Relaxed structures from a DFT study of Mo(NtBu)2(NMe2)2 adsorbed on 4H-SiC(0001), with one OH on each top Si atom

They can include metastable forms and reference structures, such as a clean host or a free molecule. Learned potentials proposed many of the starting structures, and made any amorphous part.

A slab (C100H74MoN4O22Si88), relaxed in r2SCAN+rVV10 with the first 66 atoms held:
289
Lattice="14.0911 0 0 -4.026 12.7843 0 0 0 35" pbc="T T F"
H 0 0 5
H 3.02 0.581 5
H 6.039 1.162 5
H 9.059 1.743 5
H 12.078 2.324 5
H 1.007 2.905 5
H 4.026 3.486 5
H 7.046 4.067 5
H 10.065 4.649 5
H -1.006 5.23 5
H 2.013 5.811 5
H 5.033 6.392 5
H 8.052 6.973 5
H 11.072 7.554 5
H 0 8.135 5
H 3.02 8.716 5
H 6.039 9.297 5
H 9.059 9.879 5
H -2.013 10.46 5
H 1.007 11.041 5
H 4.026 11.622 5
H 7.046 12.203 5
C 0 0 6.098
C 3.019 0.581 6.098
C 6.039 1.162 6.098
C 9.059 1.743 6.098
C 12.078 2.324 6.098
C 1.006 2.906 6.098
C 4.026 3.487 6.098
C 7.045 4.068 6.098
C 10.065 4.649 6.098
C -1.006 5.23 6.098
C 2.013 5.811 6.098
C 5.032 6.392 6.098
C 8.052 6.973 6.098
C 11.072 7.554 6.098
C 0 8.136 6.098
C 3.019 8.717 6.098
C 6.039 9.298 6.098
C 9.059 9.879 6.098
C -2.013 10.46 6.098
C 1.006 11.041 6.098
C 4.026 11.622 6.098
C 7.045 12.203 6.098
Si 9.394 0 6.729
Si 12.414 0.581 6.729
Si 1.342 1.162 6.729
Si 4.362 1.743 6.729
Si 7.381 2.324 6.729
Si 10.4 2.906 6.729
Si -0.671 3.487 6.729
Si 2.349 4.068 6.729
Si 5.368 4.649 6.729
Si 8.387 5.23 6.729
Si 11.407 5.811 6.729
Si 0.336 6.392 6.729
Si 3.355 6.973 6.729
Si 6.375 7.554 6.729
Si 9.394 8.136 6.729
Si -1.677 8.717 6.729
Si 1.342 9.298 6.729
Si 4.362 9.879 6.729
Si 7.381 10.46 6.729
Si 10.4 11.041 6.729
Si -0.671 11.622 6.729
Si 2.349 12.203 6.729
C 9.395 -0.001 8.617
C 12.413 0.582 8.617
C 1.343 1.161 8.617
C 4.361 1.744 8.617
C 7.382 2.323 8.617
C 10.4 2.906 8.617
C -0.67 3.486 8.617
C 2.348 4.068 8.617
C 5.369 4.648 8.617
C 8.387 5.231 8.617
C 11.408 5.81 8.617
C 0.335 6.393 8.617
C 3.356 6.973 8.617
C 6.374 7.555 8.617
C 9.395 8.135 8.617
C -1.678 8.717 8.617
C 1.343 9.297 8.617
C 4.361 9.88 8.617
C 7.382 10.459 8.617
C 10.4 11.042 8.617
C -0.67 11.621 8.617
C 2.348 12.204 8.617
Si -0.001 0.001 9.246
Si 3.02 0.579 9.245
Si 6.038 1.163 9.246
Si 9.059 1.742 9.246
Si 12.077 2.325 9.245
Si 1.007 2.904 9.245
Si 4.025 3.487 9.246
Si 7.046 4.066 9.245
Si 10.064 4.65 9.245
Si -1.006 5.229 9.245
Si 2.012 5.812 9.245
Si 5.033 6.391 9.245
Si 8.051 6.974 9.245
Si 11.072 7.553 9.245
Si -0.001 8.136 9.245
Si 3.02 8.715 9.245
Si 6.038 9.299 9.245
Si 9.06 9.878 9.245
Si -2.014 10.461 9.246
Si 1.007 11.04 9.246
Si 4.025 11.623 9.246
Si 7.047 12.202 9.245
C -0.002 0.002 11.129
C 3.023 0.577 11.128
C 6.037 1.165 11.13
C 9.062 1.74 11.13
C 12.076 2.326 11.128
C 1.009 2.902 11.128
C 4.024 3.489 11.129
C 7.049 4.064 11.129
C 10.063 4.651 11.129
C -1.003 5.226 11.128
C 2.011 5.814 11.128
C 5.036 6.388 11.127
C 8.05 6.976 11.127
C 11.075 7.551 11.128
C -0.002 8.138 11.128
C 3.022 8.713 11.128
C 6.037 9.3 11.128
C 9.062 9.875 11.128
C -2.015 10.462 11.129
C 1.01 11.037 11.129
C 4.024 11.625 11.129
C 7.049 12.2 11.129
Si 7.713 0.585 11.766
Si 10.74 1.157 11.765
Si -0.339 1.747 11.764
Si 2.688 2.318 11.762
Si 5.7 2.909 11.765
Si 8.727 3.481 11.764
Si 11.74 4.071 11.762
Si 0.676 4.643 11.764
Si 3.687 5.234 11.764
Si 6.714 5.806 11.762
Si 9.726 6.396 11.763
Si -1.337 6.968 11.763
Si 1.674 7.558 11.763
Si 4.701 8.13 11.762
Si 7.714 8.72 11.763
Si 10.74 9.293 11.764
Si -0.339 9.883 11.764
Si 2.689 10.454 11.765
Si 5.7 11.046 11.763
Si 8.727 11.617 11.765
Si -2.352 12.207 11.764
Si 0.675 12.779 11.764
C 7.702 0.589 13.658
C 10.743 1.146 13.657
C -0.35 1.75 13.655
C 2.69 2.307 13.652
C 5.689 2.914 13.658
C 8.73 3.471 13.657
C 11.73 4.075 13.653
C 0.679 4.632 13.655
C 3.677 5.239 13.655
C 6.718 5.795 13.652
C 9.716 6.4 13.655
C -1.335 6.956 13.655
C 1.663 7.561 13.654
C 4.703 8.118 13.652
C 7.703 8.723 13.653
C 10.743 9.281 13.656
C -0.349 9.886 13.656
C 2.691 10.443 13.657
C 5.69 11.05 13.653
C 8.73 11.605 13.657
C -2.363 12.21 13.656
C 0.678 12.768 13.656
Si 14.07 0.005 14.265
Si 3.023 0.558 14.264
Si 6.018 1.168 14.267
Si 9.062 1.721 14.267
Si 12.058 2.33 14.265
Si 1.01 2.882 14.264
Si 4.002 3.492 14.261
Si 7.05 4.047 14.264
Si 10.047 4.654 14.26
Si -1.002 5.207 14.263
Si 1.993 5.817 14.266
Si 5.039 6.37 14.264
Si 8.031 6.979 14.263
Si 11.076 7.532 14.263
Si -0.02 8.14 14.264
Si 3.023 8.692 14.264
Si 6.018 9.304 14.257
Si 9.062 9.855 14.266
Si -2.034 10.465 14.265
Si 1.011 11.018 14.265
Si 4.006 11.627 14.266
Si 7.049 12.18 14.266
O 2.999 0.436 15.914
O 5.887 1.148 15.916
O 9.033 1.598 15.916
O 11.932 2.321 15.914
O 0.986 2.758 15.913
O 3.854 3.471 15.906
O 7.015 3.931 15.912
O 9.934 4.644 15.909
O -1.032 5.082 15.913
O 1.866 5.803 15.914
O 5.019 6.249 15.913
O 7.898 6.957 15.911
O 11.051 7.409 15.912
O -0.15 8.127 15.913
O 2.981 8.562 15.911
O 5.888 9.292 15.9
O 9.031 9.728 15.915
O -2.162 10.455 15.914
O 0.982 10.896 15.914
O 3.885 11.618 15.916
O 7.019 12.057 15.915
O 9.918 12.78 15.914
H 3.849 0.673 16.318
H 0.214 0.797 16.324
H 9.875 1.849 16.328
H 6.25 1.939 16.343
H 1.837 2.999 16.313
H 12.295 3.123 16.323
H 7.838 4.212 16.341
H 4.209 4.26 16.342
H -0.19 5.33 16.325
H 10.327 5.431 16.318
H 5.874 6.463 16.321
H 2.232 6.599 16.331
H -2.196 7.658 16.322
H 8.264 7.747 16.339
H 3.812 8.811 16.344
H 0.224 8.92 16.327
H 9.873 9.976 16.329
H 6.246 10.087 16.325
H 1.823 11.146 16.326
H -1.796 11.254 16.325
H 7.864 12.295 16.327
H 4.247 12.421 16.322
H 5.746 3.468 18.047
H 4.928 8.04 18.041
H 9.618 6.649 18.065
H 4.134 5.494 18.206
H 7.184 9.318 18.179
H 9.185 4.271 18.314
H 4.4 2.389 18.467
H 4.092 9.544 18.497
H 2.825 4.362 18.613
H 6.287 10.783 18.637
C 5.202 3.009 18.875
C 4.578 8.642 18.881
C 3.635 4.971 19.024
C 6.767 9.876 19.018
C 9.46 6.764 19.147
H 9.085 7.769 19.334
H 5.892 2.371 19.432
C 8.981 4.421 19.384
H 3.843 8.059 19.439
N 8.527 5.773 19.641
H 10.442 6.665 19.633
H 8.23 3.698 19.699
H 3.203 5.721 19.689
H 7.588 10.171 19.675
C 4.632 4.099 19.793
C 5.757 9.011 19.785
H 9.915 4.205 19.924
N 6.439 7.826 20.225
N 5.731 4.893 20.271
Mo 6.877 6.174 20.637
H 3.095 2.842 20.667
H 4.742 10.691 20.714
C 3.937 3.454 20.998
C 5.251 9.772 21.017
H 4.634 2.818 21.545
H 4.553 9.153 21.582
H 3.565 4.224 21.676
H 6.085 10.036 21.669
N 7.163 6.127 22.583
H 7.798 8.123 22.68
H 6.519 4.153 22.853
C 7.649 7.265 23.334
C 6.923 4.98 23.433
H 8.606 7.037 23.824
H 7.85 4.644 23.918
H 6.936 7.549 24.122
H 6.208 5.229 24.231

The free adsorbate (C12H30MoN4), relaxed in r2SCAN+rVV10:
47
C12H30MoN4
Mo 0.427 -0.075 -0.64
C 0.593 -1.145 3.034
C 1.349 0.014 2.377
C 2.849 -0.103 2.679
C 0.816 1.355 2.894
N 1.169 -0.047 0.951
H 0.954 -2.098 2.645
H -0.473 -1.068 2.821
H 0.738 -1.131 4.117
H 3.397 0.71 2.2
H 3.028 -0.057 3.755
H 3.237 -1.05 2.301
H -0.248 1.447 2.673
H 1.339 2.181 2.41
H 0.959 1.435 3.974
C -3.13 1.591 -0.502
C -2.706 0.131 -0.303
C -2.884 -0.273 1.162
C -3.543 -0.786 -1.204
N -1.327 0.002 -0.689
H -2.52 2.247 0.121
H -2.999 1.887 -1.543
H -4.18 1.725 -0.23
H -2.562 -1.304 1.311
H -2.283 0.372 1.805
H -3.932 -0.186 1.462
H -3.411 -0.51 -2.251
H -4.603 -0.705 -0.952
H -3.233 -1.824 -1.078
C 0.402 2.114 -2.712
N 1.102 1.507 -1.599
C 2.338 2.196 -1.296
H 1.006 2.075 -3.629
H -0.539 1.599 -2.901
H 0.184 3.172 -2.507
H 2.824 1.747 -0.432
H 2.15 3.258 -1.079
H 3.035 2.155 -2.145
C 2.203 -2.435 -1.252
N 0.948 -1.761 -1.514
C 0.137 -2.476 -2.476
H 2.029 -3.459 -0.889
H 2.779 -1.896 -0.502
H 2.811 -2.51 -2.165
H -0.814 -1.968 -2.627
H -0.066 -3.501 -2.132
H 0.647 -2.552 -3.447
